Relaxed structures from a DFT study of these cases:
- interstitial Cl in Al3Nb (I4/mmm)
- Cl on Al's site in Al3Nb (I4/mmm)
- off-center Cl on Nb's site in Al3Nb (I4/mmm)

They can include metastable forms and reference structures, such as a clean host or a free molecule. Learned potentials proposed many of the starting structures, and made any amorphous part.

A periodic cell (Al191ClNb64), relaxed in r2SCAN:
256
Lattice="0 0 -17.1583 0 -15.3384 8.5792 -15.3384 0 8.5792" pbc="T T T"
Al -1.917 -0.036 -14.942
Nb -1.917 -1.923 -12.854
Al -3.842 -0.008 -12.839
Al -1.917 -7.677 -10.727
Al -3.835 -5.756 -10.723
Al 0 -5.756 -10.723
Al -5.754 -3.838 -10.723
Al -1.917 -3.839 -10.721
Al -7.672 -1.919 -10.723
Al -3.838 -1.923 -10.718
Al -9.59 0 -10.723
Al -5.757 -0.003 -10.718
Al -1.917 -0.004 -10.714
Nb -0.024 -11.528 -8.579
Al -1.917 -9.603 -8.579
Nb -3.834 -7.682 -8.579
Nb 0 -7.682 -8.579
Al -5.753 -5.754 -8.579
Al -1.917 -5.759 -8.579
Nb -7.67 -3.836 -8.579
Nb -3.835 -3.841 -8.579
Nb 0 -3.841 -8.579
Al -9.588 -1.919 -8.579
Al -5.754 -1.92 -8.579
Al -1.917 -1.922 -8.579
Nb -11.517 0 -8.579
Nb -7.675 0 -8.579
Nb -3.835 0 -8.579
Nb 0 0 -8.579
Al -3.871 -13.421 -6.363
Al -5.753 -11.499 -6.432
Al -1.917 -11.468 -6.363
Al -7.669 -9.585 -6.434
Al -3.84 -9.586 -6.432
Al -9.586 -7.668 -6.435
Al -5.753 -7.669 -6.434
Al -1.917 -7.677 -6.432
Al -11.503 -5.751 -6.435
Al -7.67 -5.753 -6.435
Al -3.835 -5.756 -6.435
Al 0 -5.756 -6.435
Al -13.42 -3.835 -6.434
Al -9.587 -3.836 -6.435
Al -5.754 -3.838 -6.436
Al -1.917 -3.839 -6.437
Al -15.333 -1.918 -6.432
Al -11.504 -1.919 -6.434
Al -7.672 -1.919 -6.436
Al -3.838 -1.923 -6.44
Al -13.42 -0.005 -6.432
Al -9.59 0 -6.435
Al -5.757 -0.003 -6.44
Al -1.917 -0.004 -6.444
Nb -5.757 -13.421 -4.275
Nb -1.917 -13.421 -4.296
Al -7.672 -11.502 -4.286
Al -3.842 -11.496 -4.26
Nb -9.586 -9.586 -4.29
Nb -5.754 -9.584 -4.287
Nb -1.917 -9.581 -4.275
Al -11.503 -7.668 -4.291
Al -7.67 -7.668 -4.288
Al -3.836 -7.666 -4.286
Nb -13.42 -5.752 -4.29
Nb -9.586 -5.752 -4.29
Nb -5.753 -5.752 -4.29
Nb -1.917 -5.752 -4.29
Al -15.336 -3.837 -4.286
Al -11.503 -3.836 -4.288
Al -7.67 -3.836 -4.291
Al -3.836 -3.837 -4.294
Nb -13.419 -1.92 -4.287
Nb -9.586 -1.918 -4.29
Nb -5.754 -1.92 -4.292
Nb -1.917 -1.923 -4.304
Al -15.331 -0.008 -4.26
Al -11.501 -0.002 -4.286
Al -7.672 -0.002 -4.294
Al -3.842 -0.008 -4.319
Al -1.917 -0.036 -2.216
Al -11.512 -13.421 -2.148
Al -7.674 -13.421 -2.142
Al -3.838 -13.421 -2.135
Al -13.42 -11.499 -2.147
Al -9.59 -11.504 -2.144
Al -5.757 -11.501 -2.139
Al -1.917 -11.5 -2.135
Al -15.333 -9.586 -2.147
Al -11.504 -9.585 -2.146
Al -7.672 -9.584 -2.143
Al -3.838 -9.581 -2.139
Al -13.42 -7.669 -2.146
Al -9.587 -7.668 -2.144
Al -5.754 -7.666 -2.143
Al -1.917 -7.664 -2.142
Al -11.503 -5.753 -2.144
Al -7.67 -5.751 -2.144
Al -3.835 -5.748 -2.144
Al 0 -5.748 -2.144
Al -13.419 -3.838 -2.143
Al -9.586 -3.836 -2.144
Al -5.753 -3.835 -2.146
Al -1.917 -3.827 -2.148
Al -15.335 -1.923 -2.139
Al -11.501 -1.919 -2.143
Al -7.669 -1.919 -2.146
Al -3.84 -1.918 -2.147
Al -13.416 -0.003 -2.139
Al -9.583 0 -2.144
Al -5.753 -0.005 -2.147
Al -13.438 -13.421 0
Al -9.594 -13.421 0
Al -5.757 -13.421 0
Al -1.917 -13.421 0
Nb -11.517 -11.504 0
Nb -7.675 -11.503 0
Nb -3.835 -11.503 0
Nb 0 -11.503 0
Al -13.417 -9.582 0
Al -9.588 -9.585 0
Al -5.754 -9.584 0
Al -1.917 -9.582 0
Nb -11.503 -7.669 0
Nb -7.67 -7.668 0
Nb -3.835 -7.663 0
Nb 0 -7.663 0
Al -13.42 -5.754 0
Al -9.586 -5.752 0
Al -5.753 -5.75 0
Al -1.917 -5.745 0
Nb -11.503 -3.836 0
Nb -7.67 -3.835 0
Nb -3.834 -3.822 0
Nb 0 -3.822 0
Al -13.419 -1.92 0
Al -9.585 -1.919 0
Al -5.756 -1.921 0
Al -1.917 -1.901 0
Nb -11.498 0 0
Nb -7.656 0 0
Al -11.512 -13.421 2.148
Al -7.674 -13.421 2.142
Al -3.838 -13.421 2.135
Al -13.42 -11.499 2.147
Al -9.59 -11.504 2.144
Al -5.757 -11.501 2.139
Al -1.917 -11.5 2.135
Al -15.333 -9.586 2.147
Al -11.504 -9.585 2.146
Al -7.672 -9.584 2.143
Al -3.838 -9.581 2.139
Al -13.42 -7.669 2.146
Al -9.587 -7.668 2.144
Al -5.754 -7.666 2.143
Al -1.917 -7.664 2.142
Al -11.503 -5.753 2.144
Al -7.67 -5.751 2.144
Al -3.835 -5.748 2.144
Al 0 -5.748 2.144
Al -13.419 -3.838 2.143
Al -9.586 -3.836 2.144
Al -5.753 -3.835 2.146
Al -1.917 -3.827 2.148
Al -15.335 -1.923 2.139
Al -11.501 -1.919 2.143
Al -7.669 -1.919 2.146
Al -3.84 -1.918 2.147
Al -13.416 -0.003 2.139
Al -9.583 0 2.144
Al -5.753 -0.005 2.147
Al -15.302 -13.421 2.216
Nb -13.416 -13.421 4.304
Nb -9.586 -13.421 4.29
Nb -5.757 -13.421 4.275
Nb -1.917 -13.421 4.296
Al -15.331 -11.496 4.319
Al -11.501 -11.502 4.294
Al -7.672 -11.502 4.286
Al -3.842 -11.496 4.26
Nb -13.419 -9.584 4.292
Nb -9.586 -9.586 4.29
Nb -5.754 -9.584 4.287
Nb -1.917 -9.581 4.275
Al -15.336 -7.666 4.294
Al -11.503 -7.668 4.291
Al -7.67 -7.668 4.288
Al -3.836 -7.666 4.286
Nb -13.42 -5.752 4.29
Nb -9.586 -5.752 4.29
Nb -5.753 -5.752 4.29
Nb -1.917 -5.752 4.29
Al -15.336 -3.837 4.286
Al -11.503 -3.836 4.288
Al -7.67 -3.836 4.291
Al -3.836 -3.837 4.294
Nb -13.419 -1.92 4.287
Nb -9.586 -1.918 4.29
Nb -5.754 -1.92 4.292
Al -15.331 -0.008 4.26
Al -11.501 -0.002 4.286
Al -7.672 -0.002 4.294
Al -15.335 -13.421 6.444
Al -11.499 -13.421 6.437
Al -7.661 -13.421 6.432
Al -3.871 -13.421 6.363
Al -13.416 -11.501 6.44
Al -9.583 -11.504 6.435
Al -5.753 -11.499 6.432
Al -1.917 -11.468 6.363
Al -15.335 -9.581 6.44
Al -11.501 -9.584 6.436
Al -7.669 -9.585 6.434
Al -3.84 -9.586 6.432
Al -13.419 -7.666 6.436
Al -9.586 -7.668 6.435
Al -5.753 -7.669 6.434
Al -11.503 -5.751 6.435
Al -7.67 -5.753 6.435
Al -13.42 -3.835 6.434
Al -9.587 -3.836 6.435
Al -15.333 -1.918 6.432
Al -11.504 -1.919 6.434
Al -13.42 -0.005 6.432
Nb -3.811 -15.315 8.579
Nb -0.024 -15.315 8.579
Al -13.416 -13.421 8.579
Al -9.579 -13.421 8.579
Al -5.735 -13.421 8.579
Cl -1.917 -13.421 8.579
Nb -11.498 -11.503 8.579
Nb -7.656 -11.504 8.579
Nb -3.811 -11.528 8.579
Al -13.419 -9.584 8.579
Al -9.585 -9.585 8.579
Al -5.756 -9.582 8.579
Nb -11.503 -7.668 8.579
Nb -7.67 -7.669 8.579
Al -13.42 -5.75 8.579
Al -9.586 -5.752 8.579
Nb -11.503 -3.835 8.579
Al -13.417 -1.921 8.579
Al -15.335 -13.421 10.714
Al -11.499 -13.421 10.721
Al -7.661 -13.421 10.727
Al -13.416 -11.501 10.718
Al -9.583 -11.504 10.723
Al -15.335 -9.581 10.718
Al -11.501 -9.584 10.723
Al -13.419 -7.666 10.723
Al -15.331 -11.496 12.839
Nb -13.416 -13.421 12.854
Nb -9.586 -13.421 12.869
Al -11.501 -11.502 12.865
Nb -13.419 -9.584 12.867
Al -15.336 -7.666 12.865
Al -15.302 -13.421 14.942

A periodic cell (Al191ClNb64), relaxed in r2SCAN:
256
Lattice="0 0 -17.1583 0 -15.3384 8.5792 -15.3384 0 8.5792" pbc="T T T"
Al 0 -1.933 -14.99
Al -1.924 -0.028 -14.99
Al 0 -7.669 -12.865
Al 0 -3.838 -12.859
Nb -1.919 -1.919 -12.866
Al -3.84 -0.005 -12.854
Al 0 -0.008 -12.835
Al 0 -9.613 -10.734
Al -1.915 -7.678 -10.725
Al -3.833 -5.755 -10.725
Al 0 -5.758 -10.724
Al -5.753 -3.837 -10.725
Al -1.918 -3.839 -10.723
Al -7.671 -1.918 -10.726
Al -3.836 -1.921 -10.723
Al 0 -1.922 -10.719
Al -5.754 -0.002 -10.723
Al -1.918 -0.003 -10.716
Nb 0 -15.314 -8.565
Nb 0 -11.528 -8.565
Al -1.918 -9.597 -8.574
Nb -3.833 -7.669 -8.579
Nb 0 -7.687 -8.578
Al -5.751 -5.752 -8.581
Al -1.915 -5.758 -8.58
Nb -7.669 -3.837 -8.582
Nb -3.833 -3.837 -8.581
Nb 0 -3.839 -8.579
Al -13.421 -1.907 -8.574
Al -9.585 -1.921 -8.58
Al -5.754 -1.92 -8.583
Al -1.917 -1.919 -8.575
Nb -11.498 -0.002 -8.578
Nb -7.672 0 -8.583
Nb -3.837 -0.002 -8.586
Nb 0 -0.002 -8.585
Al -2.001 -13.421 -8.376
Al -3.869 -13.421 -6.403
Al 0 -13.421 -6.367
Al -5.757 -11.496 -6.436
Al -1.924 -11.475 -6.411
Al -7.67 -9.582 -6.437
Al -3.844 -9.581 -6.435
Al 0 -9.571 -6.411
Al -9.586 -7.667 -6.437
Al -5.753 -7.665 -6.436
Al -1.921 -7.668 -6.434
Al -11.504 -5.751 -6.436
Al -7.669 -5.752 -6.437
Al -3.835 -5.752 -6.436
Al 0 -5.755 -6.433
Al -13.417 -3.836 -6.434
Al -9.585 -3.838 -6.436
Al -5.752 -3.837 -6.437
Al -1.916 -3.837 -6.436
Al -11.495 -1.922 -6.435
Al -7.668 -1.922 -6.437
Al -3.838 -1.92 -6.442
Al 0 -1.917 -6.441
Al -13.415 -0.028 -6.411
Al -9.581 -0.008 -6.436
Al -5.759 0 -6.441
Nb -5.75 -13.421 -4.291
Nb -1.915 -13.421 -4.293
Al -7.667 -11.502 -4.292
Al -3.84 -11.499 -4.275
Al 0 -11.496 -4.256
Nb -9.58 -9.581 -4.296
Nb -5.752 -9.584 -4.29
Nb -1.919 -9.584 -4.287
Al -11.503 -7.669 -4.294
Al -7.668 -7.666 -4.292
Al -3.836 -7.667 -4.288
Al 0 -7.666 -4.28
Nb -13.422 -5.753 -4.289
Nb -9.587 -5.752 -4.291
Nb -5.752 -5.752 -4.291
Nb -1.916 -5.751 -4.289
Al -11.503 -3.837 -4.288
Al -7.67 -3.837 -4.292
Al -3.835 -3.835 -4.294
Al 0 -3.834 -4.286
Nb -13.419 -1.919 -4.287
Nb -9.586 -1.92 -4.29
Nb -5.759 -1.922 -4.296
Nb -1.919 -1.919 -4.295
Al -11.499 -0.005 -4.275
Al -7.671 -0.002 -4.292
Al -3.852 -0.006 -4.319
Al -9.59 -15.335 -2.153
Al -13.359 -11.47 -2.178
Al -9.59 -11.507 -2.153
Al -11.488 -9.57 -2.152
Al -3.851 -1.934 -2.152
Al 0 -1.891 -2.155
Al -1.979 -0.034 -2.178
Al -11.532 -13.421 -2.148
Al -7.671 -13.421 -2.148
Al -3.836 -13.421 -2.141
Al 0 -13.421 -2.138
Al -5.754 -11.502 -2.144
Al -1.918 -11.501 -2.137
Al -7.671 -9.585 -2.147
Al -3.836 -9.582 -2.143
Al 0 -9.582 -2.139
Al -13.423 -7.678 -2.146
Al -9.582 -7.664 -2.147
Al -5.753 -7.667 -2.146
Al -1.918 -7.665 -2.144
Al -11.505 -5.755 -2.146
Al -7.669 -5.752 -2.146
Al -3.833 -5.749 -2.146
Al 0 -5.746 -2.145
Al -13.42 -3.839 -2.144
Al -9.586 -3.837 -2.146
Al -5.756 -3.84 -2.147
Al -1.915 -3.826 -2.146
Al -11.502 -1.921 -2.143
Al -7.667 -1.918 -2.147
Al -13.42 -0.003 -2.137
Al -9.584 -0.002 -2.144
Al -9.587 -13.421 -0.014
Al -5.754 -13.421 -0.001
Al -1.919 -13.421 0.005
Nb -11.498 -11.501 0.001
Nb -7.672 -11.504 -0.004
Nb -3.837 -11.502 -0.006
Nb 0 -11.502 -0.006
Al -13.421 -9.597 0.005
Al -9.585 -9.583 -0.001
Al -5.754 -9.584 -0.004
Al -1.917 -9.584 0.004
Nb -11.505 -7.669 0
Nb -7.669 -7.667 -0.002
Nb -3.833 -7.667 -0.001
Nb 0 -7.665 0
Al -13.423 -5.758 -0.001
Al -9.587 -5.752 -0.002
Al -5.751 -5.752 -0.002
Al -1.915 -5.746 -0.001
Nb -11.505 -3.837 -0.001
Nb -7.669 -3.837 -0.002
Nb -3.833 -3.835 0
Nb 0 -3.817 0.001
Al -13.421 -1.919 0.004
Al -9.584 -1.92 -0.004
Al -5.753 -1.921 -0.001
Al -1.918 -1.907 0.005
Nb -11.501 -0.002 -0.006
Nb -7.666 0 -0.004
Nb -3.84 -0.002 0.001
Al -13.338 -13.421 0.203
Al -1.922 -15.333 2.142
Al -7.672 -13.421 2.142
Al -3.838 -13.421 2.142
Al 0 -13.421 2.147
Al -9.581 -11.496 2.143
Al -5.759 -11.504 2.138
Al -1.922 -11.509 2.142
Al -11.495 -9.581 2.144
Al -7.668 -9.582 2.142
Al -3.838 -9.584 2.138
Al 0 -9.587 2.138
Al -13.417 -7.668 2.146
Al -9.585 -7.665 2.143
Al -5.752 -7.667 2.142
Al -1.916 -7.667 2.143
Al -11.504 -5.752 2.143
Al -7.669 -5.752 2.142
Al -3.835 -5.751 2.143
Al 0 -5.749 2.147
Al -13.422 -3.837 2.143
Al -9.586 -3.837 2.142
Al -5.753 -3.838 2.143
Al -1.921 -3.836 2.146
Al -11.501 -1.92 2.138
Al -7.67 -1.922 2.142
Al -3.844 -1.922 2.144
Al -9.58 0 2.138
Al -5.757 -0.008 2.143
Al -11.47 -13.421 2.176
Al -13.415 -11.475 2.168
Al 0 -15.319 4.27
Nb -13.423 -13.421 4.286
Nb -9.589 -13.421 4.288
Nb -5.76 -13.421 4.287
Nb -1.962 -13.421 4.258
Al -11.499 -11.499 4.304
Al -7.671 -11.502 4.287
Al -3.852 -11.498 4.26
Al 0 -11.523 4.27
Nb -13.419 -9.584 4.292
Nb -9.586 -9.584 4.289
Nb -5.759 -9.581 4.284
Nb -1.919 -9.585 4.284
Al -11.503 -7.667 4.292
Al -7.67 -7.666 4.288
Al -3.835 -7.669 4.285
Nb -13.422 -5.751 4.29
Nb -9.587 -5.752 4.288
Nb -5.752 -5.752 4.288
Nb -1.916 -5.753 4.29
Al -11.503 -3.835 4.285
Al -7.668 -3.837 4.288
Al -3.836 -3.837 4.292
Nb -13.419 -1.919 4.284
Nb -9.58 -1.922 4.284
Nb -5.752 -1.92 4.289
Al -11.486 -0.006 4.26
Al -7.667 -0.002 4.287
Al -5.748 -15.335 6.426
Al -11.502 -13.421 6.438
Al -7.668 -13.421 6.432
Al -3.806 -13.421 6.431
Al -13.42 -11.501 6.442
Al -9.584 -11.502 6.435
Al -5.748 -11.507 6.426
Al -1.979 -11.47 6.401
Al -11.502 -9.582 6.436
Al -7.667 -9.585 6.432
Al -3.851 -9.57 6.428
Al -13.42 -7.665 6.436
Al -9.586 -7.667 6.433
Al -5.756 -7.664 6.432
Al -7.669 -5.752 6.433
Al -11.505 -5.749 6.434
Al -13.423 -3.826 6.434
Al -9.582 -3.84 6.432
Al -11.488 -1.934 6.428
Al -13.359 -0.034 6.401
Cl 0 -13.421 6.913
Al -13.42 -13.421 8.584
Al -9.584 -13.421 8.579
Al -5.751 -13.421 8.566
Nb -11.501 -11.502 8.573
Nb -7.666 -11.504 8.575
Nb -3.84 -11.501 8.58
Al -13.421 -9.584 8.583
Al -9.584 -9.584 8.576
Al -5.753 -9.583 8.579
Nb -11.505 -7.667 8.578
Nb -7.669 -7.667 8.577
Al -9.587 -5.752 8.578
Al -13.423 -5.746 8.578
Nb -11.505 -3.835 8.579
Al -13.417 -15.333 10.721
Al -11.501 -13.421 10.721
Al -7.666 -13.421 10.721
Al -13.417 -11.509 10.721
Al -9.58 -11.504 10.717
Al -11.501 -9.584 10.717
Al -13.422 -7.667 10.722
Nb -13.377 -13.421 12.837
Al -11.486 -11.498 12.839
Nb -9.579 -13.421 12.866
Nb -13.419 -9.585 12.863

A periodic cell (Al192ClNb63), relaxed in r2SCAN:
256
Lattice="0 0 -17.1583 0 -15.3384 8.5792 -15.3384 0 8.5792" pbc="T T T"
Cl 0 0 -16.144
Al 0 -2.108 -14.937
Al -2.108 0 -14.937
Nb -1.914 -1.914 -12.896
Al 0 -3.866 -12.805
Al -3.866 0 -12.805
Al 0 0 -12.844
Al 0 -9.586 -10.729
Al -1.922 -7.671 -10.726
Al -3.838 -5.755 -10.724
Al 0 -5.765 -10.716
Al -5.755 -3.838 -10.724
Al -1.922 -3.842 -10.719
Al -7.671 -1.922 -10.726
Al -3.842 -1.922 -10.719
Al 0 -1.916 -10.718
Al -9.586 0 -10.729
Al -5.765 0 -10.716
Al -1.916 0 -10.718
Nb 0 -11.493 -8.577
Al -1.927 -9.577 -8.585
Nb -3.837 -7.666 -8.581
Nb 0 -7.678 -8.578
Al -5.751 -5.751 -8.581
Al -1.918 -5.754 -8.575
Nb -7.666 -3.837 -8.581
Nb -3.831 -3.831 -8.583
Nb 0 -3.833 -8.581
Al -9.577 -1.927 -8.585
Al -5.754 -1.918 -8.575
Al -1.917 -1.917 -8.571
Nb -11.493 0 -8.577
Nb -7.678 0 -8.578
Nb -3.833 0 -8.581
Nb 0 0 -8.578
Al -3.863 -13.38 -6.451
Al -1.958 -11.475 -6.451
Al -13.38 -3.863 -6.451
Al -11.475 -1.958 -6.451
Al 0 -13.231 -6.358
Al -5.767 -11.49 -6.435
Al -7.673 -9.583 -6.436
Al -3.849 -9.571 -6.435
Al 0 -9.598 -6.423
Al -9.583 -7.673 -6.436
Al -5.756 -7.665 -6.436
Al -1.917 -7.671 -6.435
Al -11.49 -5.767 -6.435
Al -7.665 -5.756 -6.436
Al -3.834 -5.752 -6.436
Al 0 -5.753 -6.433
Al -9.571 -3.849 -6.435
Al -5.752 -3.834 -6.436
Al -1.915 -3.836 -6.433
Al -7.671 -1.917 -6.435
Al -3.836 -1.915 -6.433
Al 0 -1.914 -6.426
Al -13.231 0 -6.358
Al -9.598 0 -6.423
Al -5.753 0 -6.433
Al -1.914 0 -6.426
Nb -5.759 -13.414 -4.285
Nb -1.914 -13.424 -4.316
Al -7.672 -11.5 -4.29
Al -3.841 -11.498 -4.29
Nb -9.586 -9.586 -4.293
Nb -5.754 -9.584 -4.29
Nb -1.924 -9.579 -4.285
Al -11.5 -7.672 -4.29
Al -7.669 -7.669 -4.29
Al -3.839 -7.666 -4.29
Al 0 -7.667 -4.292
Nb -13.414 -5.759 -4.285
Nb -9.584 -5.754 -4.29
Nb -5.752 -5.752 -4.293
Nb -1.919 -5.753 -4.294
Al -11.498 -3.841 -4.29
Al -7.666 -3.839 -4.29
Al -3.834 -3.834 -4.292
Al 0 -3.836 -4.276
Nb -13.424 -1.914 -4.316
Nb -9.579 -1.924 -4.285
Nb -5.753 -1.919 -4.294
Nb -1.914 -1.914 -4.279
Al -7.667 0 -4.292
Al -3.836 0 -4.276
Al 0 -11.472 -4.226
Al -11.472 0 -4.226
Al 0 0 -4.205
Al -11.491 -13.408 -2.144
Al -7.671 -13.417 -2.147
Al -3.842 -13.417 -2.14
Al 0 -13.422 -2.139
Al -13.408 -11.491 -2.144
Al -9.58 -11.497 -2.149
Al -5.755 -11.501 -2.145
Al -1.922 -11.496 -2.14
Al -11.497 -9.58 -2.149
Al -7.668 -9.583 -2.147
Al -3.838 -9.583 -2.145
Al 0 -9.573 -2.137
Al -13.417 -7.671 -2.147
Al -9.583 -7.668 -2.147
Al -5.755 -7.671 -2.147
Al -1.922 -7.668 -2.147
Al -11.501 -5.755 -2.145
Al -7.671 -5.755 -2.147
Al -3.841 -5.758 -2.149
Al 0 -5.752 -2.15
Al -13.417 -3.842 -2.14
Al -9.583 -3.838 -2.145
Al -5.758 -3.841 -2.149
Al -1.93 -3.848 -2.144
Al -11.496 -1.922 -2.14
Al -7.668 -1.922 -2.147
Al -3.848 -1.93 -2.144
Al 0 -1.942 -2.136
Al -13.422 0 -2.139
Al -9.573 0 -2.137
Al -5.752 0 -2.15
Al -1.942 0 -2.136
Al -13.425 -13.425 -0.041
Al -9.577 -13.411 -0.006
Al -5.754 -13.421 0.004
Al -1.917 -13.422 0.008
Nb -11.488 -11.488 -0.006
Nb -7.666 -11.501 -0.001
Nb -3.831 -11.508 -0.004
Nb 0 -11.505 -0.002
Al -13.411 -9.577 -0.006
Al -9.58 -9.58 -0.005
Al -5.751 -9.588 -0.002
Al -1.918 -9.584 0.004
Nb -11.501 -7.666 -0.001
Nb -7.669 -7.669 -0.002
Nb -3.837 -7.673 -0.001
Nb 0 -7.661 0.001
Al -13.421 -5.754 0.004
Al -9.588 -5.751 -0.002
Al -5.758 -5.758 -0.005
Al -1.927 -5.761 -0.006
Nb -3.85 -3.85 -0.006
Nb -11.508 -3.831 -0.004
Nb -7.673 -3.837 -0.001
Nb 0 -3.846 0.002
Al -13.422 -1.917 0.008
Al -9.584 -1.918 0.004
Al -5.761 -1.927 -0.006
Al -1.914 -1.914 -0.041
Nb -11.505 0 -0.002
Nb -7.661 0 0.001
Nb -3.846 0 0.002
Al -11.475 -13.38 2.128
Al -7.671 -13.421 2.144
Al -3.836 -13.423 2.146
Al -13.38 -11.475 2.128
Al -9.571 -11.49 2.145
Al -5.752 -11.504 2.143
Al -1.915 -11.503 2.146
Al -11.49 -9.571 2.145
Al -7.665 -9.583 2.143
Al -3.834 -9.586 2.143
Al 0 -9.585 2.146
Al -13.421 -7.671 2.144
Al -9.583 -7.665 2.143
Al -5.756 -7.673 2.143
Al -1.917 -7.667 2.144
Al -11.504 -5.752 2.143
Al -7.673 -5.756 2.143
Al -3.849 -5.767 2.145
Al -1.958 -3.863 2.128
Al -13.423 -3.836 2.146
Al -9.586 -3.834 2.143
Al -5.767 -3.849 2.145
Al -3.863 -1.958 2.128
Al -11.503 -1.915 2.146
Al -7.667 -1.917 2.144
Al -9.585 0 2.146
Al 0 -13.425 2.153
Al 0 -5.74 2.156
Al -13.425 0 2.153
Al -5.74 0 2.156
Nb -13.424 -13.424 4.263
Nb -9.579 -13.414 4.294
Nb -5.753 -13.42 4.285
Nb -1.914 -13.424 4.3
Al -11.498 -11.498 4.29
Al -7.666 -11.5 4.29
Al -3.834 -11.504 4.288
Al 0 -11.502 4.304
Nb -13.414 -9.579 4.294
Nb -9.584 -9.584 4.29
Nb -5.752 -9.586 4.287
Nb -1.919 -9.585 4.285
Al -11.5 -7.666 4.29
Al -7.669 -7.669 4.289
Al -3.839 -7.672 4.29
Al 0 -7.672 4.288
Nb -13.42 -5.753 4.285
Nb -9.586 -5.752 4.287
Nb -5.754 -5.754 4.29
Nb -1.924 -5.759 4.294
Al -11.504 -3.834 4.288
Al -7.672 -3.839 4.29
Al -3.841 -3.841 4.29
Nb -13.424 -1.914 4.3
Nb -9.585 -1.919 4.285
Nb -5.759 -1.924 4.294
Al -11.502 0 4.304
Al -7.672 0 4.288
Al -11.496 -13.417 6.439
Al -7.668 -13.417 6.432
Al -3.848 -13.408 6.435
Al 0 -13.396 6.444
Al -13.417 -11.496 6.439
Al -9.583 -11.501 6.434
Al -5.758 -11.497 6.43
Al -1.93 -11.491 6.435
Al -11.501 -9.583 6.434
Al -7.671 -9.583 6.432
Al -3.841 -9.58 6.43
Al -13.417 -7.668 6.432
Al -9.583 -7.671 6.432
Al -5.755 -7.668 6.432
Al -11.497 -5.758 6.43
Al -7.668 -5.755 6.432
Al -13.408 -3.848 6.435
Al -9.58 -3.841 6.43
Al -11.491 -1.93 6.435
Al -13.396 0 6.444
Al -1.914 -13.425 8.538
Al -13.425 -1.914 8.538
Al -13.422 -13.422 8.588
Al -9.584 -13.421 8.583
Al -5.761 -13.411 8.573
Nb -11.508 -11.508 8.575
Nb -7.673 -11.501 8.578
Nb -3.85 -11.488 8.574
Al -13.421 -9.584 8.583
Al -9.588 -9.588 8.577
Al -5.758 -9.58 8.574
Nb -11.501 -7.673 8.578
Nb -7.669 -7.669 8.577
Al -13.411 -5.761 8.573
Al -9.58 -5.758 8.574
Nb -11.488 -3.85 8.574
Al -11.503 -13.423 10.725
Al -7.667 -13.421 10.723
Al -13.423 -11.503 10.725
Al -9.586 -11.504 10.722
Al -11.504 -9.586 10.722
Al -13.421 -7.667 10.723
Nb -13.424 -13.424 12.879
Nb -9.585 -13.42 12.864
Al -11.504 -11.504 12.867
Nb -13.42 -9.585 12.864
